Relaxed point defects in AlSc2Cu3O6 (R-3c)

Each is one defect in a periodic cell, named by the atoms that it adds and removes. Nearby atoms may have rearranged, and its site needn't be the most stable one. Unless it was free, the lattice is the bulk crystal's, which may come from another functional.

Al in place of one O atom (Al9Cu24O47Sc16, charge +1), loosely relaxed in r2SCAN:
96
Lattice="-10.7258 0 0 -5.3629 -9.2888 0 -5.3629 -3.0963 11.2954" pbc="T T T"
Al -10.699 -9.289 0.008
Sc -8.009 -7.733 0.033
Sc -10.719 -6.221 0.009
Sc -5.354 -6.128 0
Al -13.4 -4.653 0.004
Al -8.039 -4.634 0.009
Sc -10.714 -3.16 0.022
Sc -13.418 -7.761 0.127
Sc -8.059 -1.522 0.138
O -9.011 -9.301 0.992
O -11.507 -7.881 1.015
O -14.253 -6.067 1.015
O -8.838 -6.08 1.011
O -11.767 -4.676 1.007
O -6.396 -4.603 0.974
O -8.886 -3.226 1.023
O -3.484 -3.211 0.969
O -6.122 -1.427 0.98
O -6.151 -7.81 1.122
O -11.513 -1.481 1.12
Al -15.788 -9.29 1.451
Cu -13.945 -9.405 2.845
Cu -8.906 -9.332 2.822
Cu -11.65 -7.788 2.839
Cu -14.312 -6.227 2.838
Cu -8.911 -6.178 2.841
Cu -11.651 -4.678 2.839
Cu -6.313 -4.743 2.79
Cu -3.43 -3.083 2.79
Cu -8.875 -2.974 2.842
Cu -6.359 -1.433 2.789
Cu -6.328 -7.523 2.929
Cu -11.737 -1.732 2.931
O -8.811 -9.382 4.642
O -6.193 -4.795 4.602
O -3.469 -2.969 4.607
O -6.43 -1.539 4.605
O -11.585 -7.593 4.656
O -6.2 -7.619 4.731
O -14.429 -6.254 4.657
O -9.076 -6.226 4.662
O -11.509 -4.754 4.662
O -8.899 -2.942 4.672
O -11.747 -1.576 4.737
O -14.211 -9.391 4.764
Sc -10.722 -9.276 5.547
Al -5.361 -6.197 5.637
Sc -13.391 -4.655 5.582
Sc -8.048 -4.642 5.586
Sc -5.361 -3.098 5.551
Al -13.406 -10.827 5.677
Sc -16.065 -9.294 5.681
Sc -8.044 -7.743 5.748
Al -10.723 -6.195 5.654
Al -13.394 -1.554 5.651
Sc -13.401 -7.752 5.753
Sc -10.718 -3.107 5.758
O -9.7 -10.836 6.517
O -15.264 -4.758 6.526
O -9.934 -7.637 6.643
O -7.202 -2.979 6.591
O -15.033 -10.845 6.705
O -17.949 -9.435 6.69
O -12.511 -9.441 6.672
O -15.281 -7.6 6.689
O -12.358 -6.157 6.666
O -7.004 -6.145 6.654
O -9.869 -4.798 6.655
O -12.62 -3.004 6.679
Cu -9.737 -10.562 8.296
Cu -15.15 -4.918 8.313
Cu -7.176 -3.029 8.405
Cu -15.119 -10.926 8.516
Cu -17.979 -9.328 8.517
Cu -12.522 -9.302 8.49
Cu -15.154 -7.666 8.505
Cu -9.8 -7.713 8.467
Cu -12.509 -6.191 8.495
Cu -7.095 -6.244 8.477
Cu -9.868 -4.639 8.473
Cu -12.514 -3.059 8.515
O -9.834 -10.718 10.095
O -15.193 -4.753 10.111
O -6.904 -3.092 10.229
O -15.226 -10.978 10.336
O -12.572 -9.17 10.32
O -15.037 -7.779 10.33
O -9.667 -7.72 10.299
O -12.614 -6.265 10.33
O -7.19 -6.324 10.309
O -9.854 -4.491 10.296
Al -5.09 -3.09 10.278
O -17.962 -9.214 10.35
O -12.409 -3.093 10.359
Sc -10.72 -6.164 11.241
Sc -8.007 -4.654 11.291

Al in place of one O atom (Al9Cu24O47Sc16, charge +3), loosely relaxed in r2SCAN:
96
Lattice="-10.7258 0 0 -5.3629 -9.2888 0 -5.3629 -3.0963 11.2954" pbc="T T T"
Al -10.74 -9.271 0.015
Sc -13.365 -7.656 0.034
Sc -10.717 -6.178 0.014
Al -2.695 -4.62 0.017
Sc -8.088 -7.733 0.094
Sc -5.364 -3.114 0.144
O -11.731 -4.565 0.949
O -6.283 -1.407 0.941
O -9.106 -9.324 1.02
O -6.17 -7.911 0.968
O -11.534 -7.837 1.02
O -14.238 -6.044 1.012
O -8.873 -6.007 1.02
O -6.454 -4.675 1.015
O -3.478 -3.195 1.018
O -9.001 -2.941 1.027
O -11.389 -1.421 1.029
Al -9.744 -1.477 1.893
Cu -8.989 -9.442 2.841
Cu -14.033 -8.97 2.769
Cu -11.647 -7.766 2.844
Cu -6.098 -7.779 2.807
Cu -14.315 -6.255 2.827
Cu -6.389 -4.773 2.844
Cu -11.624 -4.667 2.791
Cu -3.433 -3.041 2.836
Cu -6.405 -1.415 2.784
Cu -8.967 -6.043 2.851
Cu -8.72 -3.401 2.879
Cu -11.981 -1.469 2.861
O -6.166 -7.64 4.63
O -14.439 -6.206 4.641
O -11.552 -4.773 4.62
O -3.486 -2.973 4.649
O -6.409 -1.523 4.616
O -14.231 -9.391 4.651
O -8.884 -9.442 4.658
O -11.544 -7.638 4.656
O -9.082 -6.179 4.658
O -6.211 -4.789 4.65
O -8.853 -3.009 4.661
O -11.782 -1.541 4.67
Al -13.407 -10.829 5.626
Sc -8.044 -7.758 5.6
Al -16.088 -6.204 5.634
Al -10.727 -6.196 5.639
Sc -10.725 -3.108 5.637
Sc -5.369 -3.094 5.576
Al -18.778 -10.841 5.683
Sc -16.077 -9.295 5.688
Sc -10.725 -9.296 5.716
Sc -13.404 -7.752 5.663
Sc -13.405 -4.653 5.662
Sc -8.045 -4.657 5.749
O -15.043 -10.859 6.645
O -15.266 -7.608 6.647
O -12.36 -6.193 6.64
O -6.999 -6.234 6.629
O -15.278 -4.762 6.62
O -12.581 -2.978 6.643
O -7.201 -2.954 6.623
O -9.694 -10.869 6.666
O -17.963 -9.408 6.66
O -12.589 -9.425 6.654
O -9.89 -7.611 6.651
O -9.929 -4.771 6.657
Cu -7.154 -6.29 8.437
Cu -15.275 -4.554 8.434
Cu -7.185 -3.003 8.439
Cu -9.714 -10.958 8.498
Cu -15.129 -10.921 8.482
Cu -17.986 -9.288 8.485
Cu -12.612 -9.335 8.473
Cu -15.109 -7.668 8.458
Cu -9.793 -7.639 8.487
Cu -12.422 -6.343 8.455
Cu -9.945 -4.666 8.483
Cu -12.479 -2.944 8.457
O -15.259 -10.954 10.33
O -12.584 -9.235 10.307
O -17.949 -9.144 10.327
O -14.99 -7.737 10.295
O -9.707 -7.719 10.334
O -12.554 -6.411 10.296
O -7.292 -6.296 10.262
O -9.964 -4.542 10.322
O -15.277 -4.414 10.292
O -7.106 -3.1 10.277
O -12.37 -2.991 10.289
O -9.839 -11.008 10.364
Sc -13.292 -4.666 10.915
Sc -16.138 -6.236 11.014
Al -10.877 -12.318 11.103
Al -13.369 -7.82 11.239
Sc -8.138 -4.642 11.224
Sc -10.724 -9.284 11.264

Al in place of one O atom (Al9Cu24O47Sc16, charge -1), loosely relaxed in r2SCAN:
96
Lattice="-10.7258 0 0 -5.3629 -9.2888 0 -5.3629 -3.0963 11.2954" pbc="T T T"
Al -10.743 -9.284 0.025
Al -2.732 -4.67 0.013
Sc -2.716 -1.561 0.003
Sc -8.059 -7.732 0.172
Sc -5.415 -3.094 0.167
Sc -13.452 -7.829 0.423
O -8.945 -3.02 0.899
O -6.343 -1.4 0.904
O -9.089 -9.349 1.039
O -6.118 -7.924 0.962
O -11.433 -7.849 1.016
O -14.338 -5.993 0.994
O -8.917 -6.002 1.014
O -6.471 -4.687 0.999
O -11.762 -4.622 0.955
O -3.5 -3.21 1.016
O -11.403 -1.484 0.972
Al -9.533 -1.338 1.696
Cu -5.934 -7.87 2.808
Cu -14.146 -6.551 2.83
Cu -8.992 -5.967 2.849
Cu -11.654 -4.71 2.794
Cu -6.452 -4.744 2.823
Cu -3.36 -3.015 2.83
Cu -6.616 -1.353 2.757
Cu -8.931 -9.475 2.853
Cu -11.967 -7.773 2.864
Cu -8.724 -3.273 2.869
Cu -11.749 -1.449 2.86
Cu -14.09 -8.929 2.952
O -6.127 -7.65 4.638
O -11.556 -4.769 4.629
O -6.257 -4.775 4.632
O -3.452 -2.953 4.649
O -6.436 -1.477 4.618
O -8.878 -9.429 4.676
O -11.407 -7.63 4.687
O -9.057 -6.138 4.671
O -14.465 -6.048 4.652
O -8.821 -3.032 4.722
O -11.78 -1.487 4.705
O -14.306 -9.466 4.826
Sc -13.398 -7.718 5.384
Sc -8.023 -7.743 5.54
Sc -5.369 -3.059 5.463
Al -5.352 -6.171 5.599
Sc -10.72 -3.081 5.556
Al -18.768 -10.821 5.687
Al -13.409 -10.824 5.696
Al -10.707 -6.188 5.652
Sc -13.411 -4.64 5.718
Sc -16.058 -9.278 5.82
Sc -10.732 -9.257 5.755
Sc -8.043 -4.634 5.793
O -9.696 -10.875 6.641
O -15.216 -7.54 6.619
O -12.364 -6.214 6.606
O -6.98 -6.236 6.628
O -15.334 -4.695 6.559
O -7.153 -2.93 6.65
O -15.059 -10.925 6.716
O -17.997 -9.379 6.702
O -12.58 -9.382 6.67
O -9.825 -7.581 6.668
O -9.949 -4.751 6.671
O -12.558 -2.946 6.655
Cu -15.436 -4.687 8.348
Cu -15.086 -7.596 8.429
Cu -12.434 -6.414 8.415
Cu -7.126 -6.306 8.444
Cu -15.116 -11.007 8.525
Cu -9.722 -10.887 8.477
Cu -18.062 -9.326 8.536
Cu -12.591 -9.293 8.488
Cu -9.786 -7.638 8.49
Cu -9.953 -4.642 8.503
Cu -7.143 -2.993 8.47
Cu -12.417 -2.86 8.469
O -15.39 -4.531 10.144
O -15.195 -10.998 10.344
O -9.828 -10.997 10.318
O -12.627 -9.241 10.324
O -15.02 -7.786 10.254
O -9.74 -7.674 10.317
O -12.532 -6.451 10.251
O -7.309 -6.328 10.267
O -9.938 -4.544 10.342
O -7.075 -3.09 10.304
O -12.362 -2.933 10.293
O -18.019 -9.208 10.367
Sc -13.383 -4.614 10.693
Sc -16.141 -6.285 11.066
Al -5.415 -3.077 11.09
Sc -16.151 -9.346 11.24
Sc -10.703 -9.297 11.197
Al -13.415 -7.775 11.26

Al in place of one O atom (Al9Cu24O47Sc16, charge -3), loosely relaxed in r2SCAN:
96
Lattice="-10.7258 0 0 -5.3629 -9.2888 0 -5.3629 -3.0963 11.2954" pbc="T T T"
Sc -10.743 -3.184 0.023
Sc -8.075 -7.818 0.056
Sc -5.379 -3.176 0.08
Sc -8.043 -1.648 0.075
Sc -13.455 -7.863 0.433
O -6.253 -7.874 0.905
O -8.92 -3.417 0.941
O -11.675 -1.548 0.888
O -9.073 -9.408 0.96
O -11.395 -7.896 0.989
O -8.936 -6.158 0.954
O -14.322 -6.009 0.982
O -11.789 -4.757 0.961
O -6.424 -4.759 0.976
O -3.474 -3.274 0.963
O -6.106 -1.532 0.989
Al -14.746 -9.756 2.134
Cu -7.07 -0.995 2.682
Cu -8.964 -9.391 2.79
Cu -5.57 -8.097 2.797
Cu -11.398 -7.719 2.841
Cu -9.114 -6.187 2.777
Cu -14.42 -5.984 2.846
Cu -11.699 -4.758 2.807
Cu -6.254 -4.799 2.785
Cu -3.392 -3.178 2.806
Cu -8.948 -2.756 2.763
Cu -11.524 -1.41 2.815
Cu -13.691 -8.195 3.257
O -8.845 -9.4 4.618
O -6.262 -7.503 4.596
O -9.118 -6.198 4.611
O -11.553 -4.737 4.649
O -6.171 -4.734 4.603
O -3.508 -2.955 4.638
O -6.411 -1.513 4.596
O -11.602 -7.555 4.704
O -14.426 -6.185 4.718
O -8.916 -2.934 4.672
O -11.832 -1.645 4.685
O -14.095 -9.278 4.891
Sc -16.081 -9.259 5.308
Sc -10.731 -9.268 5.525
Sc -8.076 -4.609 5.496
Al -10.73 -6.166 5.642
Al -5.398 -6.161 5.626
Sc -13.418 -4.615 5.622
Sc -5.384 -3.041 5.577
Al -18.77 -10.825 5.675
Al -13.389 -10.804 5.658
Sc -8.02 -7.727 5.651
Sc -10.736 -3.054 5.724
Sc -13.42 -7.719 5.996
O -15.066 -10.786 6.622
O -9.696 -10.806 6.622
O -17.927 -9.393 6.614
O -15.379 -7.592 6.628
O -9.905 -7.605 6.611
O -7.049 -6.112 6.607
O -9.879 -4.772 6.614
O -15.301 -4.725 6.616
O -7.231 -2.971 6.59
O -12.451 -9.44 6.72
O -12.332 -6.088 6.707
O -12.635 -2.976 6.724
Cu -15.194 -10.944 8.427
Cu -15.282 -7.706 8.437
Cu -9.801 -7.692 8.432
Cu -7.135 -6.289 8.422
Cu -15.293 -4.676 8.447
Cu -9.919 -4.695 8.435
Cu -7.121 -3.06 8.407
Cu -9.721 -10.91 8.478
Cu -17.99 -9.369 8.464
Cu -12.511 -9.353 8.51
Cu -12.43 -6.238 8.52
Cu -12.581 -3.011 8.575
O -15.268 -11.084 10.239
O -15.085 -7.836 10.234
O -9.715 -7.767 10.25
O -7.228 -6.439 10.238
O -9.958 -4.608 10.249
O -7.031 -3.146 10.222
O -9.831 -11.054 10.322
O -18.038 -9.298 10.311
O -12.639 -9.241 10.301
O -12.585 -6.416 10.321
O -15.277 -4.617 10.274
O -12.452 -3.118 10.419
Sc -16.144 -9.393 11.137
Sc -10.739 -9.382 11.201
Al -18.799 -7.822 11.244
Sc -8.071 -4.735 11.172
Al -5.405 -3.162 11.184
Al -13.447 -7.843 11.278
Al -10.743 -3.192 11.287

Al in place of one O atom (Al9Cu24O47Sc16, charge +2, atomic moments summing to 0.7 μB), loosely relaxed in r2SCAN:
96
Lattice="-10.7258 0 0 -5.3629 -9.2888 0 -5.3629 -3.0963 11.2954" pbc="T T T"
Al -10.723 -9.262 0.009
Al -2.689 -4.618 0.009
Sc -8.076 -7.721 0.087
Sc -5.356 -3.103 0.129
Sc -13.363 -7.667 0.155
O -11.719 -4.564 0.934
O -9.086 -9.311 1.018
O -6.168 -7.895 0.968
O -11.47 -7.816 1.007
O -14.253 -6.001 1.003
O -8.877 -6 1.003
O -6.444 -4.665 1.008
O -3.474 -3.187 1.015
O -9.002 -2.997 1.005
O -11.43 -1.439 0.996
O -6.244 -1.4 0.959
Al -9.825 -1.605 1.989
Cu -14.064 -9.015 2.674
Cu -8.992 -9.431 2.845
Cu -11.681 -7.773 2.837
Cu -6.083 -7.776 2.802
Cu -14.291 -6.301 2.82
Cu -8.978 -6.054 2.838
Cu -6.374 -4.76 2.84
Cu -11.612 -4.648 2.78
Cu -3.444 -3.055 2.841
Cu -6.391 -1.4 2.797
Cu -8.683 -3.485 2.891
Cu -12.061 -1.486 2.861
O -14.241 -9.403 4.623
O -6.169 -7.638 4.622
O -14.449 -6.177 4.643
O -11.564 -4.776 4.616
O -6.408 -1.52 4.628
O -8.898 -9.443 4.669
O -11.522 -7.643 4.659
O -9.083 -6.177 4.654
O -6.212 -4.785 4.653
O -8.838 -3.029 4.681
O -3.492 -2.979 4.66
O -11.813 -1.538 4.687
Sc -13.411 -7.758 5.573
Sc -8.044 -7.758 5.591
Al -16.088 -6.203 5.632
Al -10.731 -6.198 5.636
Sc -10.73 -3.104 5.604
Sc -5.372 -3.093 5.579
Al -8.051 -1.54 5.619
Al -18.784 -10.844 5.701
Sc -16.076 -9.299 5.664
Sc -10.733 -9.294 5.738
Sc -13.408 -4.656 5.686
Sc -8.051 -4.655 5.755
O -15.052 -10.861 6.63
O -12.61 -9.412 6.644
O -15.256 -7.613 6.622
O -12.369 -6.211 6.632
O -6.995 -6.238 6.627
O -15.287 -4.76 6.631
O -7.196 -2.95 6.632
O -9.696 -10.871 6.687
O -17.967 -9.401 6.667
O -9.884 -7.605 6.65
O -9.943 -4.769 6.654
O -12.578 -2.983 6.664
Cu -15.095 -7.671 8.431
Cu -7.151 -6.297 8.433
Cu -15.267 -4.549 8.444
Cu -7.163 -2.987 8.447
Cu -9.705 -10.965 8.524
Cu -15.124 -10.925 8.464
Cu -17.988 -9.29 8.494
Cu -12.625 -9.318 8.466
Cu -9.794 -7.629 8.481
Cu -12.44 -6.315 8.455
Cu -9.956 -4.659 8.481
Cu -12.485 -2.957 8.485
O -15.236 -10.959 10.306
O -17.961 -9.152 10.334
O -12.583 -9.207 10.302
O -14.984 -7.739 10.264
O -9.707 -7.702 10.32
O -12.563 -6.368 10.302
O -7.293 -6.294 10.254
O -9.947 -4.53 10.32
O -15.266 -4.413 10.296
O -7.083 -3.083 10.281
O -12.379 -2.984 10.322
O -9.813 -11.012 10.393
Sc -16.127 -6.232 10.993
Sc -13.307 -4.641 11.012
Al -10.855 -12.327 11.141
Sc -10.714 -9.277 11.243
Al -13.376 -7.787 11.246
Sc -8.107 -4.632 11.242
Sc -16.083 -9.275 11.259

Al in place of one O atom (Al9Cu24O47Sc16, charge -2, atomic moments summing to 0.7 μB), loosely relaxed in r2SCAN:
96
Lattice="-10.7258 0 0 -5.3629 -9.2888 0 -5.3629 -3.0963 11.2954" pbc="T T T"
Sc -10.755 -3.18 0.025
Sc -8.087 -7.808 0.084
Sc -5.382 -3.18 0.109
Sc -13.461 -7.862 0.461
O -6.253 -7.882 0.911
O -8.893 -3.353 0.941
O -11.685 -1.532 0.901
O -9.086 -9.415 0.967
O -11.403 -7.886 1
O -8.947 -6.132 0.961
O -14.33 -6.015 0.999
O -6.433 -4.763 0.981
O -11.789 -4.744 0.966
O -3.475 -3.267 0.963
O -6.149 -1.523 0.96
Al -14.75 -9.848 2.112
Cu -7.04 -0.991 2.674
Cu -8.972 -9.409 2.796
Cu -16.256 -8.135 2.795
Cu -9.117 -6.144 2.785
Cu -11.689 -4.752 2.808
Cu -6.289 -4.787 2.791
Cu -3.381 -3.157 2.802
Cu -8.887 -2.961 2.772
Cu -11.651 -1.442 2.799
Cu -11.429 -7.715 2.851
Cu -14.402 -6.012 2.855
Cu -13.733 -8.264 3.243
O -8.844 -9.401 4.623
O -6.247 -7.523 4.593
O -9.109 -6.187 4.616
O -11.545 -4.733 4.647
O -6.17 -4.735 4.604
O -8.897 -2.921 4.638
O -3.494 -2.949 4.632
O -6.406 -1.505 4.591
O -11.59 -7.558 4.709
O -14.418 -6.191 4.714
O -11.809 -1.607 4.665
O -14.108 -9.295 4.894
Sc -16.073 -9.244 5.378
Sc -10.723 -9.267 5.548
Sc -8.061 -4.612 5.523
Sc -8.019 -7.724 5.639
Al -10.719 -6.161 5.643
Al -5.39 -6.162 5.621
Sc -13.413 -4.612 5.621
Sc -5.372 -3.037 5.566
Al -18.766 -10.819 5.671
Al -13.379 -10.802 5.662
Sc -10.732 -3.053 5.712
Sc -13.405 -7.718 5.977
O -15.058 -10.806 6.629
O -9.688 -10.813 6.635
O -17.925 -9.39 6.622
O -15.362 -7.584 6.638
O -9.895 -7.598 6.619
O -7.038 -6.12 6.605
O -9.871 -4.754 6.613
O -15.292 -4.722 6.606
O -7.223 -2.968 6.585
O -12.452 -9.439 6.722
O -12.324 -6.084 6.7
O -12.613 -2.962 6.701
Cu -15.183 -10.96 8.437
Cu -15.263 -7.679 8.449
Cu -9.797 -7.685 8.441
Cu -7.131 -6.287 8.423
Cu -15.312 -4.656 8.434
Cu -9.911 -4.678 8.436
Cu -7.14 -3.056 8.405
Cu -9.707 -10.94 8.494
Cu -18.007 -9.375 8.474
Cu -12.524 -9.349 8.513
Cu -12.413 -6.259 8.507
Cu -12.56 -2.966 8.551
O -7.227 -6.434 10.241
O -7.056 -3.137 10.223
O -15.268 -11.075 10.252
O -9.827 -11.074 10.349
O -18.05 -9.3 10.325
O -12.648 -9.246 10.308
O -15.085 -7.806 10.253
O -9.72 -7.766 10.262
O -12.576 -6.435 10.306
O -15.31 -4.601 10.264
O -9.974 -4.607 10.253
O -12.451 -3.078 10.397
Sc -16.154 -9.386 11.136
Sc -8.091 -4.729 11.145
Sc -10.745 -9.382 11.192
Sc -13.39 -4.732 11.206
Al -5.449 -3.155 11.185
Al -13.447 -7.838 11.283
Al -8.078 -7.822 11.254
Al -10.748 -3.179 11.291

Al in place of one Cu atom (Al9Cu23O48Sc16, charge +2), loosely relaxed in r2SCAN:
96
Lattice="-10.7258 0 0 -5.3629 -9.2888 0 -5.3629 -3.0963 11.2954" pbc="T T T"
Al -5.365 -0.022 0.01
Sc -13.397 -7.751 0.064
Sc -8.042 -7.781 0.148
Sc -10.73 -3.082 0.087
Sc -5.355 -3.107 0.086
O -6.412 -4.725 0.939
O -14.439 -9.32 1.001
O -9.085 -9.329 1.002
O -11.508 -7.868 0.999
O -6.144 -7.833 0.976
O -14.257 -6.061 0.972
O -8.852 -6.05 0.966
O -11.756 -4.67 0.998
O -8.843 -3.221 0.988
O -3.472 -3.215 0.992
O -11.571 -1.403 0.989
O -6.205 -1.428 1.018
Cu -14.329 -9.403 2.834
Cu -9.007 -9.397 2.836
Cu -11.48 -7.768 2.833
Cu -6.118 -7.714 2.812
Cu -14.37 -6.082 2.804
Cu -8.966 -6.08 2.811
Cu -6.325 -4.777 2.788
Cu -11.672 -4.747 2.828
Cu -8.818 -3.095 2.823
Cu -3.446 -3.097 2.823
Cu -11.675 -1.446 2.819
Cu -6.33 -1.419 2.858
O -6.145 -7.614 4.647
O -14.449 -6.151 4.639
O -9.075 -6.162 4.645
O -6.205 -4.765 4.628
O -11.756 -1.524 4.649
O -14.215 -9.432 4.679
O -8.895 -9.421 4.669
O -11.505 -7.648 4.668
O -11.571 -4.79 4.659
O -8.844 -2.97 4.656
O -3.473 -2.979 4.654
O -6.413 -1.467 4.709
Sc -13.404 -7.7 5.485
Sc -8.036 -7.734 5.578
Al -5.365 -6.169 5.634
Sc -10.726 -3.11 5.563
Sc -5.356 -3.086 5.564
Al -18.761 -10.832 5.651
Sc -16.098 -9.282 5.661
Al -10.714 -6.189 5.652
Sc -13.406 -4.63 5.721
Sc -8.04 -4.64 5.694
Al -8.048 -1.563 5.653
Sc -10.69 -9.282 5.753
O -17.948 -9.395 6.641
O -15.222 -7.606 6.639
O -12.376 -6.232 6.642
O -6.992 -6.208 6.638
O -15.293 -4.751 6.641
O -9.919 -4.748 6.648
O -12.548 -2.952 6.648
O -9.672 -10.869 6.652
O -15.039 -10.842 6.674
O -9.866 -7.586 6.652
O -7.201 -2.948 6.657
O -12.632 -9.368 6.838
Cu -9.7 -10.986 8.472
Cu -15.127 -10.944 8.487
Cu -17.996 -9.287 8.47
Al -13.228 -9.251 8.468
Cu -15.141 -7.621 8.453
Cu -9.712 -7.595 8.47
Cu -12.474 -6.296 8.462
Cu -7.086 -6.295 8.465
Cu -15.312 -4.64 8.469
Cu -9.94 -4.642 8.473
Cu -12.454 -2.988 8.474
Cu -7.116 -3.019 8.48
O -12.633 -9.206 10.102
O -15.223 -10.969 10.299
O -9.866 -10.992 10.291
O -17.949 -9.182 10.299
O -15.041 -7.732 10.268
O -9.674 -7.708 10.289
O -12.566 -6.342 10.286
O -7.184 -6.337 10.291
O -15.283 -4.541 10.296
O -9.931 -4.539 10.301
O -12.355 -3.082 10.299
O -7.012 -3.062 10.3
Sc -10.692 -9.295 11.187
Sc -8.042 -4.658 11.219
Sc -13.403 -4.644 11.247
Sc -16.098 -9.297 11.281
Al -18.761 -7.744 11.288
Al -13.41 -7.726 11.293
Al -16.079 -3.1 11.289

Al in place of one Cu atom (Al9Cu23O48Sc16, charge +1, atomic moments summing to 0.7 μB), relaxed in r2SCAN:
96
Lattice="-10.7258 0 0 -5.3629 -9.2888 0 -5.3629 -3.0963 11.2954" pbc="T T T"
Al -8.044 -4.633 0
Al -5.365 -0.015 0.009
Sc -13.397 -7.752 0.07
Sc -8.048 -7.774 0.111
Sc -10.727 -3.093 0.083
Sc -5.358 -3.105 0.078
O -14.443 -9.319 1.003
O -9.078 -9.33 1
O -11.521 -7.865 1.007
O -6.154 -7.841 0.976
O -14.254 -6.062 0.98
O -8.847 -6.058 0.969
O -11.764 -4.675 0.999
O -6.406 -4.709 0.957
O -8.835 -3.212 0.994
O -3.476 -3.216 0.993
O -11.573 -1.404 0.991
O -6.204 -1.423 1.008
Cu -14.327 -9.396 2.835
Cu -8.998 -9.396 2.832
Cu -11.498 -7.763 2.837
Cu -6.135 -7.72 2.809
Cu -14.361 -6.085 2.811
Cu -8.965 -6.087 2.81
Cu -6.321 -4.773 2.8
Cu -11.681 -4.747 2.828
Cu -8.813 -3.096 2.822
Cu -3.447 -3.097 2.823
Cu -11.681 -1.445 2.819
Cu -6.323 -1.423 2.845
O -6.157 -7.616 4.638
O -14.44 -6.15 4.642
O -9.079 -6.163 4.642
O -6.204 -4.77 4.637
O -8.835 -2.979 4.649
O -11.762 -1.518 4.647
O -14.21 -9.423 4.677
O -8.891 -9.42 4.664
O -11.515 -7.64 4.669
O -11.573 -4.789 4.656
O -3.475 -2.977 4.654
O -6.406 -1.484 4.688
Sc -13.409 -7.706 5.529
Al -18.762 -10.83 5.649
Sc -8.034 -7.732 5.573
Al -10.718 -6.187 5.649
Al -5.364 -6.177 5.636
Sc -10.723 -3.099 5.561
Sc -5.357 -3.088 5.568
Al -8.042 -1.56 5.648
Sc -16.088 -9.281 5.687
Sc -10.7 -9.282 5.739
Sc -13.405 -4.628 5.724
Sc -8.044 -4.641 5.702
O -15.053 -10.863 6.63
O -9.674 -10.864 6.649
O -17.955 -9.392 6.639
O -15.247 -7.59 6.62
O -9.869 -7.588 6.647
O -12.373 -6.219 6.642
O -7 -6.207 6.636
O -9.923 -4.751 6.642
O -15.292 -4.747 6.64
O -7.201 -2.952 6.648
O -12.55 -2.949 6.643
O -12.584 -9.385 6.797
Cu -9.711 -10.983 8.473
Cu -15.106 -10.908 8.48
Cu -17.989 -9.287 8.47
Al -13.181 -9.275 8.469
Cu -15.11 -7.661 8.462
Cu -9.717 -7.594 8.469
Cu -12.486 -6.299 8.465
Cu -7.086 -6.295 8.466
Cu -15.311 -4.64 8.47
Cu -9.942 -4.646 8.472
Cu -12.454 -2.988 8.473
Cu -7.126 -3.001 8.476
O -12.586 -9.194 10.142
O -15.249 -10.985 10.319
O -9.87 -10.988 10.295
O -17.956 -9.184 10.302
O -15.056 -7.713 10.313
O -9.676 -7.712 10.293
O -12.565 -6.337 10.294
O -7.189 -6.338 10.296
O -15.287 -4.538 10.3
O -9.93 -4.542 10.302
O -12.362 -3.081 10.302
O -7.011 -3.07 10.3
Sc -10.701 -9.295 11.202
Sc -8.042 -4.661 11.218
Sc -13.406 -4.643 11.239
Sc -16.089 -9.296 11.256
Al -18.762 -7.746 11.291
Al -16.083 -3.101 11.292
